Relaxed structures: Fm-3m NiSi2(110) on Pmmn Cu3Sn(100)

5 cells of NiSi2(110) on 4 of Cu3Sn(100), with [001] along [010]; the film is strained by +1.6% and +0.1% in the plane and −0.5% along its normal. The learned potential PET-MAD placed the film on the substrate, for up to three pairs of terminations. DFT then relaxed up to 6 Å on each side of the interface, with the rest of the substrate held and the rest of the film rigid, and the same atoms of each slab alone.

The interface (72 Cu, 35 Ni, 70 Si and 24 Sn atoms), relaxed in r2SCAN+rVV10:
201
Lattice="0 5.4595 0 -19.0265 0 0 0 0 38.4" pbc="T T F"
Sn -15.035 2.734 7.041
Sn -10.278 2.734 7.041
Sn -5.522 2.734 7.041
Sn -0.765 2.734 7.041
Cu -15.205 0.003 7.379
Cu -10.449 0.003 7.379
Cu -5.692 0.003 7.379
Cu -0.935 0.003 7.379
Cu -17.398 1.413 7.377
Cu -12.642 1.413 7.377
Cu -7.885 1.413 7.377
Cu -3.128 1.413 7.377
Cu -17.4 4.05 7.378
Cu -12.643 4.05 7.378
Cu -7.886 4.05 7.378
Cu -3.13 4.05 7.378
Sn -18.247 0.002 9.441
Sn -13.49 0.002 9.441
Sn -8.734 0.002 9.441
Sn -3.977 0.002 9.441
Cu -15.873 1.422 9.432
Cu -11.117 1.422 9.432
Cu -6.36 1.422 9.432
Cu -1.603 1.422 9.432
Cu -18.159 2.732 9.447
Cu -13.402 2.732 9.447
Cu -8.645 2.732 9.447
Cu -3.889 2.732 9.447
Cu -15.871 4.039 9.431
Cu -11.115 4.039 9.431
Cu -6.358 4.039 9.431
Cu -1.602 4.039 9.431
Cu -15.228 0 11.547
Cu -10.472 0 11.547
Cu -5.715 0 11.547
Cu -0.958 0 11.547
Cu -17.386 1.387 11.563
Cu -12.63 1.387 11.563
Cu -7.873 1.387 11.563
Cu -3.116 1.387 11.563
Sn -15.02 2.73 11.603
Sn -10.263 2.73 11.603
Sn -5.506 2.73 11.603
Sn -0.75 2.73 11.603
Cu -17.388 4.073 11.563
Cu -12.631 4.073 11.563
Cu -7.874 4.073 11.563
Cu -3.118 4.073 11.563
Sn -4.014 0.029 13.694
Sn -18.291 0.064 13.685
Cu -11.157 1.295 13.695
Cu -15.917 1.4 13.689
Cu -1.646 1.412 13.701
Cu -13.293 2.717 13.703
Cu -8.537 2.663 13.715
Cu -18.069 2.804 13.686
Cu -3.847 2.762 13.716
Cu -11.142 4.077 13.71
Cu -6.355 4.064 13.738
Cu -15.929 4.2 13.681
Cu -1.673 4.182 13.688
Sn -8.728 5.4 13.717
Sn -13.514 5.454 13.712
Cu -6.375 1.331 13.76
Cu -15.308 0.126 15.813
Cu -0.936 0.16 15.829
Cu -17.395 1.559 15.805
Cu -3.049 1.553 15.799
Sn -10.253 2.598 15.812
Sn -15.057 2.853 15.77
Sn -0.737 2.892 15.807
Cu -7.764 3.872 15.846
Cu -3.09 4.186 15.837
Cu -10.523 5.348 15.797
Cu -7.852 1.231 15.919
Cu -12.655 1.409 15.877
Cu -12.611 4.022 15.881
Cu -17.403 4.195 15.855
Cu -5.678 5.356 15.878
Sn -5.466 2.619 15.97
Sn -13.646 0.141 17.918
Sn -3.842 0.179 17.888
Sn -18.229 0.271 17.901
Sn -8.887 4.994 17.86
Cu -11.119 0.977 17.97
Cu -15.945 1.702 18.039
Cu -1.554 1.656 18.011
Cu -13.669 2.959 18
Cu -3.678 3.006 17.992
Cu -6.535 0.792 18.089
Cu -8.793 2.267 18.092
Cu -18.2 3.043 18.08
Cu -11.208 3.58 18.098
Cu -15.971 4.338 18.064
Cu -1.472 4.34 18.066
Cu -6.566 3.456 18.24
Si -1.071 3.106 20.025
Si -4.908 3.206 20.021
Si -16.255 0.337 20.102
Si -1.155 0.336 20.078
Ni -14.416 1.784 20.148
Ni -3.01 1.766 20.116
Si -16.336 3.125 20.054
Si -12.504 3.182 20.069
Si -5.039 0.542 20.155
Si -12.374 0.582 20.158
Si -8.669 0.621 20.232
Ni -18.213 1.685 20.155
Ni -10.537 1.952 20.189
Si -8.652 3.293 20.189
Ni -6.822 1.931 20.274
Si -18.212 3.111 21.936
Si -14.401 3.175 21.942
Si -2.999 3.156 21.92
Si -18.213 0.386 21.974
Si -14.426 0.435 21.961
Si -2.973 0.434 21.951
Si -10.584 0.513 21.986
Si -6.792 0.496 22.032
Si -10.593 3.256 22.009
Ni -16.323 4.485 22.004
Ni -1.078 4.479 21.978
Ni -12.501 4.582 21.966
Ni -4.886 4.571 21.969
Si -6.788 3.256 22.053
Ni -8.692 4.619 22.053
Si -16.307 0.436 23.845
Si -1.083 0.427 23.835
Si -12.51 3.205 23.844
Si -4.869 3.197 23.849
Si -12.504 0.462 23.86
Si -8.695 0.503 23.902
Si -4.876 0.46 23.861
Ni -18.211 1.794 23.866
Ni -14.404 1.818 23.866
Ni -10.603 1.842 23.887
Ni -6.78 1.837 23.908
Ni -2.979 1.814 23.862
Si -16.313 3.159 23.868
Si -8.692 3.196 23.87
Si -1.08 3.164 23.859
Si -18.205 0.452 25.752
Si -14.399 0.452 25.752
Si -10.594 0.452 25.752
Si -6.789 0.452 25.752
Si -2.983 0.452 25.752
Si -18.205 3.191 25.752
Si -14.399 3.191 25.752
Si -10.594 3.191 25.752
Si -6.789 3.191 25.752
Si -2.983 3.191 25.752
Ni -16.302 4.551 25.752
Ni -12.497 4.551 25.752
Ni -8.691 4.551 25.752
Ni -4.886 4.551 25.752
Ni -1.081 4.551 25.752
Si -16.302 0.48 27.617
Si -12.497 0.48 27.617
Si -8.691 0.48 27.617
Si -4.886 0.48 27.617
Si -1.081 0.48 27.617
Ni -18.205 1.823 27.627
Ni -14.399 1.823 27.627
Ni -10.594 1.823 27.627
Ni -6.789 1.823 27.627
Ni -2.983 1.823 27.627
Si -16.301 3.166 27.619
Si -12.496 3.166 27.619
Si -8.691 3.166 27.619
Si -4.885 3.166 27.619
Si -1.08 3.166 27.619
Ni -16.3 4.554 29.403
Ni -12.495 4.554 29.403
Ni -8.69 4.554 29.403
Ni -4.884 4.554 29.403
Ni -1.079 4.554 29.403
Si -18.203 0.446 29.558
Si -14.398 0.446 29.558
Si -10.592 0.446 29.558
Si -6.787 0.446 29.558
Si -2.982 0.446 29.558
Si -18.202 3.203 29.556
Si -14.397 3.203 29.556
Si -10.591 3.203 29.556
Si -6.786 3.203 29.556
Si -2.981 3.203 29.556
Ni -18.201 1.826 31.327
Ni -14.396 1.826 31.327
Ni -10.591 1.826 31.327
Ni -6.785 1.826 31.327
Ni -2.98 1.826 31.327
Si -16.297 0.375 31.44
Si -12.492 0.375 31.44
Si -8.687 0.375 31.44
Si -4.881 0.375 31.44
Si -1.076 0.375 31.44
Si -16.298 3.275 31.438
Si -12.493 3.275 31.438
Si -8.687 3.275 31.438
Si -4.882 3.275 31.438
Si -1.077 3.275 31.438

The strained slab of Fm-3m NiSi2(110) alone (35 Ni and 70 Si atoms), relaxed in r2SCAN+rVV10:
105
Lattice="0 5.4595 0 -19.0265 0 0 0 0 25.6" pbc="T T F"
Si -16.29 0.401 7.097
Si -12.484 0.401 7.097
Si -8.679 0.401 7.097
Si -4.874 0.4 7.097
Si -1.068 0.401 7.097
Si -16.289 3.302 7.097
Si -12.485 3.301 7.097
Si -8.679 3.302 7.097
Si -4.873 3.301 7.097
Si -1.069 3.301 7.097
Ni -18.192 1.852 7.195
Ni -14.387 1.851 7.194
Ni -10.582 1.851 7.194
Ni -6.776 1.851 7.194
Ni -2.971 1.851 7.195
Si -18.193 0.477 8.968
Si -14.387 0.476 8.968
Si -10.582 0.477 8.968
Si -6.777 0.477 8.968
Si -2.972 0.476 8.968
Si -18.193 3.226 8.968
Si -14.387 3.225 8.968
Si -10.582 3.225 8.968
Si -6.777 3.225 8.968
Si -2.971 3.225 8.968
Ni -16.29 4.581 9.121
Ni -12.485 4.58 9.12
Ni -8.679 4.581 9.12
Ni -4.874 4.58 9.12
Ni -1.069 4.581 9.121
Si -16.291 0.495 10.921
Si -12.486 0.495 10.921
Si -8.681 0.495 10.921
Si -4.875 0.494 10.921
Si -1.07 0.495 10.921
Ni -18.194 1.851 10.909
Ni -14.388 1.851 10.909
Ni -10.583 1.851 10.909
Ni -6.778 1.851 10.909
Ni -2.973 1.851 10.909
Si -16.291 3.207 10.921
Si -12.486 3.207 10.921
Si -8.68 3.207 10.921
Si -4.875 3.207 10.921
Si -1.07 3.207 10.921
Si -18.195 0.481 12.803
Si -14.389 0.481 12.803
Si -10.584 0.481 12.803
Si -6.779 0.481 12.803
Si -2.974 0.481 12.803
Si -18.195 3.22 12.803
Si -14.389 3.22 12.803
Si -10.584 3.22 12.803
Si -6.779 3.22 12.803
Si -2.974 3.22 12.803
Ni -16.292 4.58 12.803
Ni -12.487 4.58 12.803
Ni -8.681 4.58 12.803
Ni -4.876 4.58 12.803
Ni -1.071 4.58 12.803
Si -16.292 0.508 14.668
Si -12.487 0.508 14.668
Si -8.681 0.508 14.668
Si -4.876 0.508 14.668
Si -1.071 0.508 14.668
Ni -18.195 1.851 14.678
Ni -14.389 1.851 14.678
Ni -10.584 1.851 14.678
Ni -6.779 1.851 14.678
Ni -2.974 1.851 14.678
Si -16.291 3.194 14.67
Si -12.486 3.194 14.67
Si -8.681 3.194 14.67
Si -4.875 3.194 14.67
Si -1.07 3.194 14.67
Ni -16.29 4.582 16.454
Ni -12.485 4.582 16.454
Ni -8.68 4.582 16.454
Ni -4.874 4.582 16.454
Ni -1.069 4.582 16.454
Si -18.193 0.475 16.608
Si -14.388 0.475 16.608
Si -10.583 0.475 16.608
Si -6.777 0.475 16.608
Si -2.972 0.475 16.608
Si -18.192 3.232 16.607
Si -14.387 3.232 16.607
Si -10.581 3.232 16.607
Si -6.776 3.232 16.607
Si -2.971 3.232 16.607
Ni -18.192 1.855 18.378
Ni -14.386 1.855 18.378
Ni -10.581 1.855 18.378
Ni -6.776 1.855 18.378
Ni -2.97 1.855 18.378
Si -16.287 0.404 18.491
Si -12.482 0.404 18.491
Si -8.677 0.404 18.491
Si -4.871 0.404 18.491
Si -1.066 0.404 18.491
Si -16.288 3.304 18.489
Si -12.483 3.304 18.489
Si -8.677 3.304 18.489
Si -4.872 3.304 18.489
Si -1.067 3.304 18.489
